Relaxed structures: Fm-3m SrF2(111) on I41/amd CaCrO4(100)

6 cells of SrF2(111) on 2 of CaCrO4(100), with [1-21] along [010]; the film is strained by +2.2% and +2.1% in the plane and −1.8% along its normal. The learned potential PET-MAD placed the film on the substrate, for up to three pairs of terminations. DFT then relaxed up to 6 Å on each side of the interface, with the rest of the substrate held and the rest of the film rigid, and the same atoms of each slab alone.

The interface (20 Ca, 20 Cr, 72 F, 80 O and 36 Sr atoms), relaxed in r2SCAN+rVV10:
228
Lattice="0 7.2173 0 -12.5123 0 0 0 0 50.4" pbc="T T F"
O -9.941 3.602 7.137
O -3.684 3.602 7.137
O -10.39 7.202 7.136
O -4.134 7.202 7.136
O -8.338 1.289 8.31
O -2.082 1.289 8.31
O -11.992 2.297 8.314
O -5.735 2.297 8.314
O -11.995 4.896 8.324
O -5.739 4.896 8.324
O -8.335 5.907 8.327
O -2.079 5.907 8.327
Cr -10.974 3.598 8.367
Cr -4.718 3.598 8.367
Cr -9.357 7.206 8.366
Cr -3.1 7.206 8.366
Ca -7.874 3.598 8.486
Ca -1.618 3.598 8.486
Ca -12.459 7.207 8.486
Ca -6.203 7.207 8.486
O -10.006 3.594 9.706
O -3.75 3.594 9.706
O -10.325 7.212 9.706
O -4.069 7.212 9.706
O -6.808 0.003 10.715
O -0.552 0.003 10.715
O -7.263 3.6 10.715
O -1.007 3.6 10.715
O -8.81 1.297 12.018
O -2.554 1.297 12.018
O -11.522 2.306 12.025
O -5.266 2.306 12.025
Ca -9.397 3.607 11.994
Cr -6.262 3.605 12.015
Ca -3.14 3.607 11.994
Cr -0.006 3.605 12.015
O -11.525 4.906 12.015
O -5.269 4.906 12.015
O -8.805 5.914 12.014
O -2.548 5.914 12.014
Ca -10.934 7.215 11.992
Cr -7.812 7.216 12.014
Ca -4.678 7.215 11.992
Cr -1.556 7.216 12.014
O -6.811 0 13.308
O -0.554 0 13.308
O -7.266 3.609 13.308
O -1.01 3.609 13.308
O -10.394 0 14.298
O -4.138 0 14.298
O -9.939 3.609 14.298
O -3.683 3.609 14.298
Cr -9.384 0 15.607
Ca -6.256 0 15.607
Cr -3.128 0 15.607
Ca 0 0 15.607
O -8.375 1.309 15.607
O -2.119 1.309 15.607
O -11.958 2.299 15.607
O -5.702 2.299 15.607
Cr -10.948 3.609 15.607
Ca -7.82 3.609 15.607
Cr -4.692 3.609 15.607
Ca -1.564 3.609 15.607
O -11.958 4.918 15.607
O -5.702 4.918 15.607
O -8.375 5.908 15.607
O -2.119 5.908 15.607
O -10.394 0 16.917
O -4.138 0 16.917
O -9.939 3.609 16.917
O -3.683 3.609 16.917
O -6.811 0 17.906
O -0.554 0 17.906
O -7.266 3.609 17.906
O -1.01 3.609 17.906
Ca -10.942 0.006 19.21
Cr -1.555 0.017 19.201
O -8.818 1.283 19.221
O -2.554 1.314 19.19
O -11.52 2.325 19.233
O -5.257 2.291 19.161
Ca -9.381 3.599 19.216
Cr -6.256 3.586 19.202
Ca -3.134 3.615 19.21
Cr -0.009 3.626 19.202
O -11.522 4.923 19.19
O -5.26 4.891 19.222
O -8.819 5.899 19.161
O -2.557 5.934 19.233
Cr -7.82 7.195 19.202
Ca -4.695 7.208 19.216
O -0.533 0.047 20.48
O -7.233 3.548 20.517
O -1.03 3.657 20.482
O -6.844 7.156 20.517
O -4.191 0.153 21.512
O -3.806 3.473 21.503
O -9.886 3.76 21.512
O -10.269 7.079 21.505
O -11.981 2.373 22.494
O -2.096 5.982 22.488
Cr -3.079 0.047 22.724
Cr -10.995 3.655 22.726
Ca -0.006 0.09 22.762
O -8.301 1.251 22.759
O -2.125 1.388 22.824
Ca -1.556 3.7 22.768
O -5.776 4.861 22.755
O -11.949 4.996 22.827
Cr -9.368 0.006 22.857
Ca -7.878 3.565 22.854
Cr -4.708 3.617 22.855
Ca -6.197 7.176 22.853
O -5.63 2.282 23.186
O -8.446 5.89 23.19
O -10.44 0.271 24.06
O -10.136 3.475 24.09
O -3.639 3.881 24.058
O -3.936 7.086 24.089
F -0.712 3.487 24.828
F -0.853 7.089 24.817
F -7.69 3.296 25.058
F -6.378 6.909 25.056
Sr -1.908 1.815 26.113
Sr -12.148 5.442 26.115
Sr -10.042 1.821 26.185
Sr -5.897 1.963 26.175
Sr -4.012 5.43 26.185
Sr -8.156 5.568 26.176
F -3.846 3.095 26.63
F -10.197 6.703 26.63
F -3.91 0.502 26.862
F -7.929 0.868 26.906
F -12.261 1.265 26.927
F -10.153 4.11 26.861
F -6.123 4.471 26.903
F -1.795 4.918 26.937
F -10.095 1.956 28.636
F -5.974 1.955 28.59
F -1.84 1.965 28.551
F -12.21 5.573 28.556
F -8.079 5.562 28.589
F -3.964 5.566 28.638
Sr -8.071 0.746 29.396
Sr -12.21 0.773 29.354
Sr -3.894 0.767 29.378
Sr -10.161 4.375 29.378
Sr -5.983 4.354 29.397
Sr -1.844 4.384 29.353
F -12.241 3.167 30.163
F -8.07 3.167 30.163
F -3.899 3.167 30.163
F -10.155 6.776 30.163
F -5.984 6.776 30.163
F -1.813 6.776 30.163
F -12.241 0.761 31.847
F -8.07 0.761 31.847
F -3.899 0.761 31.847
F -10.155 4.37 31.847
F -5.984 4.37 31.847
F -1.814 4.37 31.847
Sr -12.241 3.167 32.642
Sr -8.07 3.167 32.642
Sr -3.899 3.167 32.642
Sr -10.155 6.776 32.642
Sr -5.984 6.776 32.642
Sr -1.814 6.776 32.642
F -10.155 1.964 33.438
F -5.984 1.964 33.438
F -1.813 1.964 33.438
F -12.241 5.573 33.438
F -8.07 5.573 33.438
F -3.899 5.573 33.438
F -12.241 3.167 35.121
F -8.07 3.167 35.121
F -3.899 3.167 35.121
F -10.155 6.775 35.121
F -5.984 6.775 35.121
F -1.814 6.775 35.121
Sr -10.155 1.964 35.916
Sr -5.984 1.964 35.916
Sr -1.814 1.964 35.916
Sr -12.241 5.573 35.916
Sr -8.07 5.573 35.916
Sr -3.899 5.573 35.916
F -12.241 0.762 36.712
F -8.07 0.762 36.712
F -3.899 0.762 36.712
F -10.155 4.37 36.712
F -5.984 4.37 36.712
F -1.813 4.37 36.712
F -10.155 1.964 38.396
F -5.984 1.964 38.396
F -1.814 1.964 38.396
F -12.241 5.573 38.396
F -8.07 5.573 38.396
F -3.899 5.573 38.396
Sr -12.245 0.762 39.193
Sr -8.075 0.762 39.193
Sr -3.904 0.762 39.193
Sr -10.16 4.37 39.193
Sr -5.989 4.37 39.193
Sr -1.818 4.37 39.193
F -12.24 3.169 39.996
F -8.069 3.169 39.996
F -3.898 3.169 39.996
F -10.154 6.778 39.996
F -5.984 6.778 39.996
F -1.813 6.778 39.996
F -12.239 0.76 41.651
F -8.068 0.76 41.651
F -3.897 0.76 41.651
F -10.153 4.369 41.651
F -5.982 4.369 41.651
F -1.812 4.369 41.651
Sr -12.241 3.165 42.449
Sr -8.07 3.165 42.449
Sr -3.899 3.165 42.449
Sr -10.156 6.774 42.449
Sr -5.985 6.774 42.449
Sr -1.814 6.774 42.449
F -10.152 1.966 43.216
F -5.982 1.966 43.216
F -1.811 1.966 43.216
F -12.238 5.574 43.216
F -8.067 5.574 43.216
F -3.896 5.574 43.216

The strained slab of Fm-3m SrF2(111) alone (72 F and 36 Sr atoms), relaxed in r2SCAN+rVV10:
108
Lattice="0 7.2173 0 -12.5123 0 0 0 0 32" pbc="T T F"
F -12.237 3.16 7.06
F -8.066 3.16 7.06
F -3.895 3.16 7.06
F -10.151 6.769 7.06
F -5.981 6.769 7.06
F -1.81 6.769 7.06
Sr -10.153 1.958 7.828
Sr -5.982 1.958 7.828
Sr -1.812 1.958 7.828
Sr -12.238 5.567 7.828
Sr -8.068 5.567 7.828
Sr -3.897 5.567 7.828
F -12.238 0.756 8.629
F -8.067 0.756 8.629
F -3.897 0.756 8.629
F -10.153 4.365 8.629
F -5.982 4.365 8.629
F -1.811 4.365 8.629
F -10.153 1.959 10.282
F -5.982 1.959 10.282
F -1.812 1.959 10.282
F -12.239 5.567 10.282
F -8.068 5.567 10.282
F -3.897 5.567 10.282
Sr -12.24 0.757 11.089
Sr -8.069 0.757 11.089
Sr -3.898 0.757 11.089
Sr -10.155 4.365 11.089
Sr -5.984 4.365 11.089
Sr -1.813 4.365 11.089
F -12.239 3.164 11.887
F -8.068 3.164 11.887
F -3.897 3.164 11.887
F -10.154 6.772 11.887
F -5.983 6.772 11.887
F -1.812 6.772 11.887
F -12.239 0.757 13.57
F -8.069 0.757 13.57
F -3.898 0.757 13.57
F -10.154 4.366 13.57
F -5.983 4.366 13.57
F -1.812 4.366 13.57
Sr -12.239 3.163 14.365
Sr -8.068 3.163 14.365
Sr -3.898 3.163 14.365
Sr -10.154 6.772 14.365
Sr -5.983 6.772 14.365
Sr -1.812 6.772 14.365
F -10.154 1.961 15.161
F -5.983 1.961 15.161
F -1.812 1.961 15.161
F -12.239 5.569 15.161
F -8.068 5.569 15.161
F -3.897 5.569 15.161
F -12.239 3.163 16.845
F -8.069 3.163 16.845
F -3.898 3.163 16.845
F -10.154 6.772 16.845
F -5.983 6.772 16.845
F -1.812 6.772 16.845
Sr -10.154 1.96 17.64
Sr -5.983 1.96 17.64
Sr -1.812 1.96 17.64
Sr -12.239 5.569 17.64
Sr -8.068 5.569 17.64
Sr -3.898 5.569 17.64
F -12.239 0.758 18.435
F -8.068 0.758 18.435
F -3.897 0.758 18.435
F -10.154 4.366 18.435
F -5.983 4.366 18.435
F -1.812 4.366 18.435
F -10.154 1.96 20.119
F -5.983 1.96 20.119
F -1.812 1.96 20.119
F -12.239 5.569 20.119
F -8.069 5.569 20.119
F -3.898 5.569 20.119
Sr -12.244 0.758 20.917
Sr -8.073 0.758 20.917
Sr -3.902 0.758 20.917
Sr -10.159 4.366 20.917
Sr -5.988 4.366 20.917
Sr -1.817 4.366 20.917
F -12.238 3.165 21.719
F -8.068 3.165 21.719
F -3.897 3.165 21.719
F -10.153 6.774 21.719
F -5.982 6.774 21.719
F -1.812 6.774 21.719
F -12.237 0.757 23.374
F -8.066 0.757 23.374
F -3.896 0.757 23.374
F -10.152 4.365 23.374
F -5.981 4.365 23.374
F -1.81 4.365 23.374
Sr -12.24 3.161 24.172
Sr -8.069 3.161 24.172
Sr -3.898 3.161 24.172
Sr -10.154 6.77 24.172
Sr -5.983 6.77 24.172
Sr -1.813 6.77 24.172
F -10.151 1.962 24.94
F -5.98 1.962 24.94
F -1.81 1.962 24.94
F -12.236 5.571 24.94
F -8.066 5.571 24.94
F -3.895 5.571 24.94
